Relaxed structures: Fm-3m La(100) on Cmce Ba2PdF6(100)

5 cells of La(100) on 2 of Ba2PdF6(100), with [031] along [01-1]; the film is strained by +4.5% and +4.5% in the plane and −9.5% along its normal. The learned potential PET-MAD placed the film on the substrate, for up to three pairs of terminations. DFT then relaxed up to 6 Å on each side of the interface, with the rest of the substrate held and the rest of the film rigid, and the same atoms of each slab alone.

The strained slab of Fm-3m La(100) alone (La25), relaxed in r2SCAN+rVV10:
25
Lattice="6.1398 6.141 0 -6.1398 6.141 0 0 0 23.04" pbc="T T F"
La 0.275 4.55 6.746
La 4.01 5.761 6.746
La 2.753 9.415 6.745
La -4.602 7.008 6.752
La -0.931 8.21 6.761
La -0.921 2.073 9.106
La 2.694 3.36 9.122
La -2.178 5.712 9.117
La 1.54 6.994 9.118
La 0.337 10.693 9.127
La 0.301 4.536 11.621
La 3.985 5.764 11.621
La -4.611 6.993 11.621
La -0.927 8.221 11.621
La 2.757 9.449 11.621
La -0.944 2.08 14.096
La 2.74 3.308 14.096
La -2.172 5.764 14.096
La 1.512 6.992 14.096
La 0.284 10.677 14.096
La 0.277 4.529 16.329
La 3.961 5.757 16.329
La -4.635 6.986 16.329
La -0.951 8.214 16.329
La 2.733 9.442 16.329
